Relaxed structures: Fm-3m SrF2(110) on Cmme Pb2OClF(001)

3 cells of SrF2(110) on 2 of Pb2OClF(001), with [001] along [100]; the film is strained by +1.8% and −0.8% in the plane and −0.4% along its normal. The learned potential PET-MAD placed the film on the substrate, for up to three pairs of terminations. DFT then relaxed up to 6 Å on each side of the interface, with the rest of the substrate held and the rest of the film rigid, and the same atoms of each slab alone.

The interface (16 Cl, 70 F, 16 O, 32 Pb and 27 Sr atoms), relaxed in r2SCAN+rVV10:
161
Lattice="5.7265 0 0 0 12.4674 0 0 0 53.76" pbc="T T F"
F 4.326 6.215 6.507
F 1.463 12.449 6.507
Pb 2.742 1.283 7.902
Pb 2.991 4.951 7.902
Pb 5.606 7.517 7.902
Pb 0.128 11.185 7.902
Cl 0.001 3.12 8.03
Cl 2.865 9.353 8.03
O 4.295 0 9.094
O 1.431 6.234 9.094
O 1.432 0.002 9.255
O 4.295 6.236 9.255
Cl 2.869 3.129 10.443
Cl 0.006 9.363 10.443
Pb 5.677 1.301 10.47
Pb 0.049 4.931 10.469
Pb 2.814 7.535 10.47
Pb 2.912 11.165 10.469
F 1.432 0 12.09
F 4.295 0 12.09
F 1.432 6.234 12.09
F 4.295 6.234 12.09
Pb 2.863 1.303 13.685
Cl 0 3.117 13.678
Pb 2.863 4.931 13.685
Pb 0 7.536 13.685
Cl 2.863 9.35 13.678
Pb 0 11.165 13.685
O 1.432 0 14.957
O 4.295 0 14.957
O 1.432 6.234 14.957
O 4.295 6.234 14.957
Pb 0 1.303 16.229
Cl 2.863 3.117 16.237
Pb 0 4.931 16.229
Pb 2.863 7.536 16.229
Cl 0 9.35 16.237
Pb 2.863 11.165 16.229
F 1.432 0 17.824
F 4.295 0 17.824
F 1.432 6.234 17.824
F 4.295 6.234 17.824
Pb 2.863 1.303 19.42
Cl 0 3.117 19.412
Pb 2.863 4.931 19.42
Pb 0 7.536 19.42
Cl 2.863 9.35 19.412
Pb 0 11.165 19.42
O 1.432 0 20.692
O 4.295 0 20.692
O 1.432 6.234 20.692
O 4.295 6.234 20.692
Pb 0 1.303 21.964
Cl 2.863 3.117 21.971
Pb 0 4.931 21.964
Pb 2.863 7.536 21.964
Cl 0 9.35 21.971
Pb 2.863 11.165 21.964
F 1.432 0 23.559
F 4.295 0 23.559
F 1.432 6.234 23.559
F 4.295 6.234 23.559
Pb 2.859 1.326 25.173
Cl 5.724 3.114 25.189
Pb 2.864 4.906 25.174
Pb 5.667 7.504 25.195
Pb 0.052 11.191 25.19
Cl 2.864 9.347 25.384
O 4.296 0.036 26.406
O 1.422 6.189 26.413
O 1.462 0.02 26.524
O 4.255 6.209 26.528
Cl 0.005 9.346 27.505
Cl 2.861 3.111 27.654
Pb 0.017 1.255 27.759
Pb 5.701 4.964 27.757
Pb 2.675 7.496 27.766
Pb 3.033 11.196 27.754
F 0.637 6.794 28.886
F 5.072 11.893 28.878
F 1.315 1.009 30.816
F 4.311 5.188 30.818
F 1.335 9.345 31.023
F 4.288 9.31 31.009
F 4.34 1.063 31.098
F 1.282 5.116 31.094
Sr 5.698 7.284 31.15
Sr 5.67 3.093 31.16
Sr 5.659 11.371 31.152
Sr 2.801 1.013 32.964
Sr 2.82 5.173 32.962
Sr 2.814 9.326 32.991
F 1.391 3.05 33.051
F 4.227 3.135 33.052
F 4.223 7.225 33.06
F 1.413 7.252 33.072
F 1.402 11.43 33.062
F 4.212 11.398 33.072
F 4.241 1.025 35.037
F 1.381 5.16 35.037
F 1.364 1.016 35.062
Sr 5.674 3.092 35.09
F 4.257 5.169 35.06
Sr 5.677 7.243 35.087
F 1.367 9.332 35.057
F 4.257 9.319 35.058
Sr 5.672 11.408 35.087
Sr 2.811 1.014 37.09
F 1.389 3.091 37.09
F 4.233 3.093 37.09
Sr 2.811 5.17 37.09
F 1.389 7.247 37.09
F 4.233 7.249 37.09
Sr 2.811 9.326 37.09
F 1.389 11.403 37.09
F 4.233 11.405 37.09
F 1.369 1.015 39.124
F 4.252 1.014 39.124
Sr 5.675 3.092 39.124
F 1.369 5.171 39.124
F 4.252 5.169 39.124
Sr 5.675 7.248 39.124
F 1.369 9.327 39.124
F 4.252 9.325 39.124
Sr 5.675 11.404 39.124
Sr 2.811 1.014 41.158
F 1.389 3.091 41.158
F 4.233 3.093 41.158
Sr 2.811 5.17 41.158
F 1.389 7.247 41.158
F 4.233 7.249 41.158
Sr 2.811 9.326 41.158
F 1.389 11.403 41.158
F 4.233 11.405 41.158
F 1.375 1.013 43.206
F 4.251 1.013 43.206
Sr 5.675 3.093 43.171
F 1.375 5.169 43.206
F 4.251 5.169 43.206
Sr 5.675 7.249 43.171
F 1.375 9.325 43.206
F 4.251 9.325 43.206
Sr 5.675 11.405 43.171
F 1.392 3.089 45.201
F 4.226 3.09 45.201
F 1.392 7.245 45.201
F 4.226 7.246 45.201
F 1.392 11.401 45.201
F 4.226 11.402 45.201
Sr 2.81 1.011 45.284
Sr 2.81 5.167 45.284
Sr 2.81 9.323 45.284
Sr 5.673 3.088 47.101
Sr 5.673 7.243 47.101
Sr 5.673 11.399 47.101
F 1.284 1.01 47.226
F 4.34 1.01 47.226
F 1.284 5.166 47.226
F 4.34 5.166 47.226
F 1.284 9.322 47.226
F 4.34 9.322 47.226

The strained slab of Fm-3m SrF2(110) alone (54 F and 27 Sr atoms), relaxed in r2SCAN+rVV10:
81
Lattice="5.7265 0 0 0 12.4674 0 0 0 30.24" pbc="T T F"
F 1.289 1.013 7.027
F 4.33 1.012 7.028
F 1.291 5.167 7.026
F 4.327 5.168 7.027
F 1.287 9.323 7.028
F 4.331 9.323 7.029
Sr 5.673 3.091 7.142
Sr 5.672 7.245 7.142
Sr 5.672 11.402 7.142
Sr 2.809 1.012 8.966
F 1.39 3.09 9.05
F 4.228 3.09 9.049
Sr 2.809 5.168 8.966
F 1.39 7.246 9.049
F 4.228 7.246 9.05
Sr 2.809 9.324 8.965
F 1.39 11.402 9.05
F 4.228 11.401 9.05
F 1.369 1.012 11.049
F 4.25 1.013 11.049
F 1.369 5.169 11.05
F 4.25 5.169 11.05
F 1.369 9.324 11.049
F 4.25 9.325 11.049
Sr 5.673 3.091 11.079
Sr 5.673 7.247 11.079
Sr 5.673 11.402 11.079
Sr 2.81 1.014 13.087
F 1.387 3.091 13.087
F 4.231 3.092 13.086
Sr 2.81 5.169 13.087
F 1.387 7.247 13.087
F 4.231 7.248 13.086
Sr 2.81 9.325 13.087
F 1.387 11.402 13.087
F 4.231 11.404 13.086
F 1.368 1.014 15.12
F 4.25 1.013 15.121
Sr 5.673 3.092 15.121
F 1.368 5.17 15.12
F 4.25 5.169 15.121
Sr 5.673 7.247 15.121
F 1.368 9.326 15.12
F 4.25 9.325 15.121
Sr 5.673 11.403 15.121
Sr 2.81 1.014 17.155
F 1.387 3.091 17.155
F 4.231 3.092 17.154
Sr 2.81 5.169 17.155
F 1.387 7.247 17.155
F 4.231 7.248 17.154
Sr 2.81 9.325 17.155
F 1.387 11.402 17.155
F 4.231 11.404 17.154
F 1.373 1.012 19.202
F 4.25 1.012 19.203
Sr 5.673 3.093 19.168
F 1.373 5.168 19.202
F 4.25 5.168 19.203
Sr 5.673 7.249 19.168
F 1.373 9.324 19.202
F 4.25 9.324 19.203
Sr 5.673 11.405 19.168
F 1.391 3.089 21.197
F 4.224 3.09 21.197
F 1.391 7.244 21.197
F 4.224 7.245 21.197
F 1.391 11.4 21.197
F 4.224 11.401 21.197
Sr 2.809 1.011 21.281
Sr 2.809 5.167 21.281
Sr 2.809 9.322 21.281
Sr 5.671 3.087 23.098
Sr 5.671 7.243 23.098
Sr 5.671 11.399 23.098
F 1.283 1.01 23.223
F 4.338 1.01 23.222
F 1.283 5.166 23.223
F 4.338 5.165 23.222
F 1.283 9.321 23.223
F 4.338 9.321 23.222
